Relaxed surfaces of RbTaSc4O2B8 (R-3m)

Miller indices refer to the conventional cell with roughly a = 3.1 Å, c = 61.1 Å. A slab's termination, or an adsorbate's site, needn't be the most stable one. Unless it was free, the lattice is the bulk crystal's, which may come from another functional.

A (0001) slab (16 B, 4 O, 2 Rb, 8 Sc and 2 Ta atoms), relaxed in r2SCAN+rVV10 with the first 22 atoms held:
32
Lattice="3.1281 0 0 0 5.4181 0 0 0 36.2987" pbc="T T F"
B 0 0 12.962
B 0 1.806 13.017
B 1.564 2.709 12.962
B 1.564 4.515 13.017
Sc 1.564 0.903 14.74
Sc 0 3.612 14.74
B 0 0 16.483
B 0 1.806 16.483
B 1.564 2.709 16.483
B 1.564 4.515 16.483
Ta 1.564 0.903 18.149
Ta 0 3.612 18.149
B 0 0 19.816
B 0 1.806 19.815
B 1.564 2.709 19.816
B 1.564 4.515 19.815
Sc 1.564 0.903 21.559
Sc 0 3.612 21.559
B 0 0 23.281
B 0 1.806 23.337
B 1.564 2.709 23.281
B 1.564 4.515 23.337
Rb 0 0.072 8.013
O 0 1.777 10.145
O 1.564 4.546 10.092
Sc 0 3.601 11.081
Sc 1.564 0.911 11.162
Sc 1.564 0.895 25.137
Sc 0 3.623 25.217
O 0 0.029 26.153
O 1.564 2.678 26.207
Rb 0 1.734 28.285

A (1 0 -1 10) slab (40 B, 10 O, 5 Rb, 20 Sc and 5 Ta atoms), relaxed in r2SCAN+rVV10:
80
Lattice="3.1281 0 0 0 22.3081 0 0 0 28.3121" pbc="T T F"
B 0 19.954 8.089
Sc 0 10.494 8.283
Rb 0 3.541 8.401
B 1.564 20.093 8.538
B 1.564 12.334 8.554
Sc 0 22.198 8.78
O 1.564 1.193 8.905
O 1.564 5.913 9.114
B 0 12.74 9.176
Sc 0 7.123 9.529
Ta 1.564 14.526 9.468
B 0 16.244 9.522
B 1.564 9.222 9.808
B 1.564 16.752 10.164
Sc 0 18.72 10.169
B 1.564 20.758 10.276
B 0 9.571 10.564
Sc 1.564 11.468 10.804
B 0 13.419 10.898
B 0 21.22 11.044
Sc 1.564 0.92 11.162
Rb 1.564 4.513 11.445
O 0 2.28 11.524
O 0 6.875 11.626
B 1.564 13.807 11.687
Ta 0 15.672 11.818
B 1.564 17.552 11.791
Sc 1.564 8.214 12.099
B 0 10.214 12.307
B 0 17.964 12.583
Sc 1.564 19.941 12.624
B 0 21.91 12.734
B 1.564 10.637 13.101
Sc 0 12.572 13.238
B 1.564 14.535 13.322
B 1.564 0.018 13.53
Sc 0 2.044 13.647
O 1.564 3.381 14.078
B 0 14.919 14.118
Rb 0 5.671 14.156
O 1.564 7.961 14.234
Ta 1.564 16.825 14.156
B 0 18.731 14.194
Sc 0 9.298 14.665
B 1.564 11.324 14.782
B 1.564 19.115 14.99
Sc 0 21.078 15.074
B 1.564 0.705 15.211
B 0 11.74 15.578
Sc 1.564 13.709 15.688
B 0 15.686 15.729
B 0 1.128 16.005
Sc 1.564 3.127 16.213
B 1.564 16.098 16.521
Ta 0 17.978 16.494
B 1.564 19.843 16.625
O 0 4.467 16.686
O 0 9.062 16.788
Rb 1.564 6.829 16.867
Sc 1.564 10.422 17.15
B 0 12.43 17.268
B 0 20.231 17.415
Sc 1.564 22.183 17.508
B 0 1.771 17.748
B 1.564 12.892 18.036
Sc 0 14.93 18.143
B 1.564 16.898 18.148
B 1.564 2.12 18.504
Sc 0 4.219 18.783
B 0 17.406 18.79
Ta 1.564 19.124 18.844
B 0 20.91 19.136
O 1.564 5.429 19.198
O 1.564 10.149 19.407
Sc 0 11.452 19.532
B 1.564 13.557 19.775
B 1.564 21.316 19.758
Rb 0 7.801 19.911
Sc 0 0.848 20.029
B 0 13.696 20.223

A (01-12) slab (32 B, 8 O, 4 Rb, 16 Sc and 4 Ta atoms), relaxed in r2SCAN+rVV10:
64
Lattice="3.1281 0 0 0 20.4785 0 0 0 28.7911" pbc="T T F"
Sc 0 3.432 8.195
Sc 0 6.853 8.527
B 1.564 1.766 9.007
B 1.564 5.011 9.257
O 1.564 7.929 9.274
Rb 0 10.365 9.402
B 0 1.567 9.722
B 0 5.058 10.131
Ta 1.564 20.458 10.553
Sc 1.564 3.269 10.913
B 0 14.949 10.952
B 0 18.835 11.119
Sc 1.564 6.744 11.165
O 1.564 11.771 11.261
B 1.564 14.929 11.371
B 0 1.461 11.587
B 1.564 18.548 11.881
B 0 4.828 11.966
Sc 0 12.77 12.029
O 0 7.678 12.147
B 1.564 1.335 12.458
Sc 0 16.724 12.531
B 1.564 4.811 12.867
Rb 1.564 9.712 12.927
Ta 0 20.083 13.127
B 1.564 14.731 13.233
Sc 0 2.974 13.591
B 1.564 18.286 13.671
Sc 0 6.519 13.922
O 0 11.796 13.927
B 0 14.706 14.101
B 1.564 1.135 14.237
B 0 18.149 14.554
B 1.564 4.577 14.69
O 1.564 7.488 14.864
Sc 1.564 12.765 14.87
B 0 0.998 15.121
Sc 1.564 16.31 15.2
B 0 4.553 15.558
Ta 1.564 19.679 15.665
Rb 0 9.572 15.864
B 0 14.473 15.925
Sc 1.564 2.56 16.26
B 0 17.949 16.333
O 1.564 11.605 16.644
Sc 1.564 6.514 16.762
B 1.564 14.456 16.825
B 0 0.736 16.911
B 1.564 17.823 17.204
B 0 4.355 17.42
O 0 7.513 17.53
Sc 0 12.54 17.626
B 1.564 0.449 17.672
B 1.564 4.335 17.839
Sc 0 16.015 17.878
Ta 0 19.305 18.238
B 1.564 14.226 18.66
B 1.564 17.717 19.069
Rb 1.564 8.918 19.389
O 0 11.355 19.517
B 0 14.273 19.534
B 0 17.518 19.785
Sc 1.564 12.431 20.264
Sc 1.564 15.852 20.597

A (1 0 -1 10) slab (40 B, 10 O, 5 Rb, 20 Sc and 5 Ta atoms), relaxed in r2SCAN+rVV10:
80
Lattice="3.1281 0 0 0 22.3081 0 0 0 28.569" pbc="T T F"
Sc 0 3.235 7.991
B 1.564 5.002 8.269
Rb 1.564 11.103 8.573
B 0 20.436 8.57
B 0 5.432 8.939
Sc 1.564 7.39 9.033
B 1.564 20.623 9.055
O 0 8.753 9.185
O 0 13.483 9.231
Ta 0 0.138 9.497
B 1.564 1.972 9.549
Sc 1.564 14.709 9.658
B 0 16.743 10.005
B 0 2.323 10.34
Sc 1.564 4.241 10.523
B 1.564 17.152 10.523
B 0 6.173 10.598
Sc 0 19.144 10.619
B 1.564 21.165 10.838
B 1.564 6.625 11.373
Sc 0 8.61 11.412
Rb 0 12.144 11.612
B 0 21.538 11.647
O 1.564 9.928 11.778
O 1.564 14.479 11.758
Ta 1.564 1.135 11.854
B 0 3.019 12.015
Sc 0 15.833 12.172
B 1.564 17.906 12.264
B 1.564 3.38 12.821
Sc 0 5.347 12.936
B 0 18.319 13.024
B 1.564 7.298 13.052
Sc 1.564 20.258 13.162
B 0 22.238 13.302
B 0 7.696 13.847
Sc 1.564 9.698 13.937
B 1.564 0.287 14.118
Ta 0 2.193 14.284
O 0 11.049 14.278
Rb 1.564 13.347 14.284
O 0 15.646 14.291
B 1.564 4.099 14.451
Sc 1.564 16.996 14.632
B 0 18.999 14.722
B 0 4.456 15.267
Sc 1.564 6.436 15.407
B 0 8.375 15.544
B 1.564 19.397 15.517
Sc 0 21.348 15.633
B 1.564 1.006 15.748
B 1.564 8.789 16.305
Sc 0 10.862 16.397
B 0 1.367 16.554
Ta 1.564 3.252 16.715
O 1.564 12.215 16.811
O 1.564 16.766 16.791
B 0 5.157 16.922
Rb 0 14.551 16.957
Sc 0 18.084 17.157
B 1.564 20.069 17.196
B 1.564 5.53 17.731
Sc 0 7.55 17.95
Sc 1.564 0.145 18.046
B 1.564 9.543 18.046
B 0 20.522 17.971
B 0 2.064 18.229
B 0 9.952 18.564
Sc 1.564 11.985 18.911
B 1.564 2.415 19.02
Ta 0 4.249 19.072
O 0 13.211 19.338
O 0 17.941 19.384
B 1.564 6.071 19.514
Sc 1.564 19.305 19.536
B 0 21.263 19.63
B 0 6.259 19.999
Rb 1.564 15.592 19.996
B 1.564 21.693 20.3
Sc 0 1.151 20.578

A (10-17) slab (32 B, 8 O, 4 Rb, 16 Sc and 4 Ta atoms), relaxed in r2SCAN+rVV10 with the first 26 atoms held:
64
Lattice="3.1281 0 0 -1.5641 21.3556 0 0 0 26.9615" pbc="T T F"
B 0 20.032 11.372
O 0 13.374 11.545
Sc 1.564 4.059 11.595
B 0 5.971 11.948
Sc 1.564 14.687 12.083
B 1.564 20.299 12.235
B 0 16.668 12.415
Ta 1.564 0.802 12.604
B 1.564 6.291 12.794
B 0 2.661 12.974
Sc 0 8.273 13.125
B 1.564 16.988 13.261
Sc 0 18.901 13.613
O 1.564 9.586 13.664
B 1.564 2.928 13.836
Rb 0 11.881 13.898
B 1.564 20.833 13.96
O 1.564 14.176 14.132
Sc 0 4.86 14.183
B 1.564 6.773 14.535
Sc 0 15.489 14.671
B 0 21.1 14.823
B 1.564 17.47 15.002
Ta 0 1.604 15.192
B 0 7.093 15.382
B 1.564 3.463 15.561
Rb 0 10.335 7.918
Sc 0 6.601 8.046
O 1.564 7.886 8.327
O 1.564 12.616 8.928
B 1.564 19.52 9.044
Sc 0 3.3 9.061
B 1.564 5.135 9.391
Sc 0 13.783 9.49
B 0 19.678 9.539
B 1.564 15.799 10.025
Ta 0 0.079 10.169
B 0 5.498 10.193
B 1.564 1.896 10.412
Sc 1.564 7.474 10.515
B 0 16.14 10.593
O 0 8.757 11.04
Sc 1.564 18.071 10.957
Rb 1.564 11.009 11.136
B 0 2.163 11.244
Sc 1.564 9.392 15.775
B 0 17.813 15.825
O 0 10.596 16.144
Sc 1.564 19.717 16.137
B 0 3.711 16.413
B 1.564 0.248 16.553
Sc 1.564 5.581 16.814
O 0 15.103 16.88
B 0 7.656 17.167
Rb 1.564 12.731 17.169
Sc 1.564 16.412 17.211
B 0 0.501 17.376
Ta 1.564 2.315 17.636
B 1.564 7.796 17.574
B 0 18.347 17.564
B 0 4.064 18.256
B 1.564 18.692 18.283
B 1.564 4.205 18.766
Sc 0 20.413 18.774

A (10-14) slab (32 B, 8 O, 4 Rb, 16 Sc and 4 Ta atoms), relaxed in r2SCAN+rVV10 with the first 26 atoms held:
64
Lattice="3.1281 0 0 0 20.716 0 0 0 26.8784" pbc="T T F"
Sc 1.564 2.885 11.511
B 0 18.445 11.507
O 0 7.638 11.586
B 0 4.738 12.1
Rb 1.564 9.886 12.105
B 0 15.033 12.111
Ta 1.564 20.244 12.105
O 0 12.133 12.624
B 0 1.326 12.704
Sc 1.564 16.886 12.7
B 1.564 4.951 12.979
Sc 1.564 13.369 13.323
B 0 18.761 13.285
B 1.564 1.483 13.593
Sc 0 6.875 13.556
B 0 15.293 13.899
Sc 0 3.357 14.179
B 1.564 18.918 14.174
O 1.564 8.11 14.254
Ta 0 0 14.773
B 1.564 5.211 14.767
Rb 0 10.358 14.773
B 1.564 15.505 14.779
O 1.564 12.606 15.292
B 1.564 1.798 15.372
Sc 0 17.359 15.367
B 0 18.087 8.243
Sc 0 5.818 8.312
O 1.564 7.055 8.744
Rb 0 9.486 8.664
B 1.564 18.176 8.762
Sc 0 2.448 8.904
B 0 14.392 8.972
B 1.564 14.479 9.398
B 1.564 4.218 9.469
Ta 0 19.837 9.592
O 1.564 11.43 10.033
Sc 0 16.49 10.006
B 1.564 0.888 10.069
B 0 4.488 10.307
Sc 0 12.581 10.554
B 1.564 18.305 10.631
B 0 1.046 10.927
Sc 1.564 6.428 10.875
B 1.564 14.814 11.248
B 0 5.43 15.631
Sc 0 13.816 16.004
B 1.564 19.198 15.951
B 0 1.939 16.248
Sc 1.564 7.663 16.325
B 1.564 15.756 16.571
O 0 8.814 16.846
B 0 19.356 16.809
Sc 1.564 3.754 16.872
Ta 1.564 0.407 17.286
B 0 16.025 17.41
B 0 5.765 17.481
B 1.564 5.852 17.906
Sc 1.564 17.796 17.974
B 0 2.067 18.117
O 0 13.189 18.134
Rb 1.564 10.757 18.214
B 1.564 2.157 18.635
Sc 1.564 14.426 18.567

A (01-18) slab (40 B, 10 O, 5 Rb, 20 Sc and 5 Ta atoms), relaxed in r2SCAN+rVV10:
80
Lattice="3.1281 0 0 0 21.6401 0 0 0 31.6677" pbc="T T F"
Sc 0 6.335 8.014
B 1.564 4.531 8.45
O 1.564 7.255 9.068
B 0 4.22 9.153
Sc 1.564 2.225 9.406
B 0 0.37 9.884
Rb 0 9.575 9.97
B 1.564 0.025 10.518
Sc 1.564 5.68 10.619
B 0 3.563 10.861
Ta 0 19.914 10.965
B 1.564 18.195 11.16
B 1.564 3.358 11.724
O 0 6.365 11.762
B 0 17.73 11.832
Sc 1.564 15.745 12.026
Sc 0 1.439 12.055
O 1.564 10.637 12.1
B 1.564 21.13 12.298
B 0 13.949 12.463
Rb 1.564 8.185 13.055
Sc 0 11.447 13.105
B 1.564 13.568 13.119
B 0 20.81 13.112
Sc 0 4.758 13.182
Ta 1.564 18.959 13.39
B 1.564 2.731 13.451
B 0 17.09 13.539
B 0 2.498 14.318
O 1.564 5.468 14.38
B 1.564 16.77 14.377
Sc 1.564 0.527 14.572
Sc 0 14.837 14.648
O 0 9.85 14.662
B 1.564 12.827 14.803
B 0 20.211 14.791
B 0 12.566 15.644
B 1.564 19.899 15.617
Sc 1.564 3.872 15.827
Rb 0 7.203 15.834
Sc 1.564 10.533 15.84
Ta 0 18.023 15.834
B 0 1.84 16.024
B 1.564 16.147 16.051
B 1.564 1.578 16.865
B 0 15.834 16.877
O 0 4.556 17.006
Sc 0 21.208 17.02
Sc 1.564 13.878 17.095
O 1.564 8.938 17.288
B 0 11.908 17.35
B 1.564 19.275 17.291
B 0 18.955 18.128
B 1.564 11.674 18.217
Ta 1.564 17.086 18.278
B 1.564 0.837 18.548
Sc 0 9.647 18.485
Sc 0 2.958 18.562
Rb 1.564 6.221 18.613
B 0 15.235 18.556
B 0 0.456 19.205
B 1.564 14.915 19.37
O 1.564 3.769 19.568
Sc 0 12.966 19.613
Sc 1.564 20.3 19.642
B 0 18.316 19.836
O 0 8.04 19.906
B 1.564 11.048 19.944
B 1.564 17.85 20.507
Ta 0 16.131 20.703
B 0 10.843 20.807
Sc 1.564 8.725 21.049
B 1.564 14.38 21.15
Rb 0 4.83 21.698
B 0 14.035 21.784
Sc 1.564 12.18 22.261
B 0 10.185 22.514
O 1.564 7.15 22.6
B 1.564 9.874 23.218
Sc 0 8.071 23.653
